Relaxed structures from a DFT study of gaseous W(iPr)F5; name: pentafluoro(isopropyl)tungsten

They can include metastable forms and fragments. An ion may have rearranged or come apart. Learned potentials proposed many of the starting structures.

The neutral form of W(iPr)F5 (3 C, 5 F, 7 H and 1 W atoms, singlet), relaxed in ωB97X-D3(BJ):
16
pbc="F F F"
W -0.769 1.402 0.026
C 0.378 -1.244 1.205
C 0.586 -0.224 0.099
C 0.539 -0.821 -1.316
H -0.57 -1.785 1.074
H 1.196 -1.983 1.192
H 0.376 -0.764 2.196
H 1.543 0.304 0.249
H 0.713 -0.072 -2.105
H 1.338 -1.575 -1.406
H -0.421 -1.322 -1.512
F 0.045 1.774 1.66
F -1.946 -0.032 0.122
F -1.426 1.594 -1.696
F -2.157 2.287 0.89
F 0.574 2.462 -0.677

The cation of W(iPr)F5 (3 C, 5 F, 7 H and 1 W atoms, charge +1, doublet), relaxed in ωB97X-D3(BJ):
16
pbc="F F F"
W -1.564 1.551 -0.868
C 0.456 -0.697 1.692
C 1.099 -0.278 0.412
C 1.061 -1.201 -0.761
H -0.543 -1.128 1.535
H 1.101 -1.483 2.122
H 0.419 0.128 2.417
H 2.058 0.238 0.541
H 1.432 -0.717 -1.676
H 1.751 -2.031 -0.529
H 0.062 -1.634 -0.919
F 0.265 1.033 -0.062
F -2.076 -0.131 -0.363
F -3.146 2.083 -1.614
F -1.681 2.697 0.517
F -0.693 1.57 -2.444

The anion of W(iPr)F5 (3 C, 5 F, 7 H and 1 W atoms, charge -1, doublet), relaxed in ωB97X-D3(BJ):
16
pbc="F F F"
W -0.804 1.444 0.127
C 0.625 -1.137 1.165
C 0.597 -0.212 -0.055
C 0.433 -1.023 -1.344
H -0.352 -1.634 1.292
H 1.39 -1.933 1.061
H 0.83 -0.582 2.094
H 1.566 0.327 -0.105
H 0.498 -0.386 -2.239
H 1.199 -1.821 -1.428
H -0.556 -1.514 -1.364
F -0.604 1.466 2.042
F -2.056 0.041 0.157
F -0.892 1.638 -1.787
F -2.404 2.574 0.298
F 0.531 2.752 0.086

The neutral form of W(iPr)F4 (3 C, 4 F, 7 H and 1 W atoms, doublet), relaxed in ωB97X-D3(BJ):
15
pbc="F F F"
W 0.276 0.173 1.655
C -1.352 0.298 -0.711
C -0.09 -0.474 -0.285
C 1.084 -0.28 -1.243
H -1.65 -0.027 -1.721
H -1.167 1.383 -0.754
H -2.204 0.113 -0.039
H -0.344 -1.545 -0.19
H 1.326 0.785 -1.367
H 0.829 -0.697 -2.232
H 1.99 -0.795 -0.889
F -0.856 -1.202 2.323
F 1.75 -0.748 2.232
F 1.378 1.599 1.048
F -0.97 1.417 2.172

The cation of W(iPr)F4 (3 C, 4 F, 7 H and 1 W atoms, charge +1, singlet), relaxed in ωB97X-D3(BJ):
15
pbc="F F F"
W 0.243 0.148 1.598
C -1.341 0.349 -0.686
C -0.094 -0.479 -0.318
C 1.118 -0.312 -1.234
H -1.659 0.025 -1.691
H -1.125 1.428 -0.745
H -2.197 0.174 -0.015
H -0.358 -1.546 -0.198
H 1.341 0.748 -1.422
H 0.879 -0.796 -2.194
H 2.018 -0.807 -0.836
F -0.762 -1.231 2.222
F 1.728 -0.56 2.321
F 1.19 1.554 0.951
F -0.982 1.305 2.247

The anion of W(iPr)F4 (3 C, 4 F, 7 H and 1 W atoms, charge -1, triplet), relaxed in ωB97X-D3(BJ):
15
pbc="F F F"
W 0.271 0.327 -1.729
C 1.036 -0.635 1.052
C -0.22 -0.413 0.204
C -1.235 0.483 0.917
H 1.75 -1.3 0.54
H 0.791 -1.085 2.036
H 1.558 0.319 1.242
H -0.692 -1.397 0.012
H -1.54 0.056 1.895
H -0.814 1.485 1.106
H -2.141 0.62 0.306
F 0.988 -1.425 -2.197
F -0.319 2.174 -1.569
F -1.521 -0.188 -2.303
F 2.087 0.983 -1.512
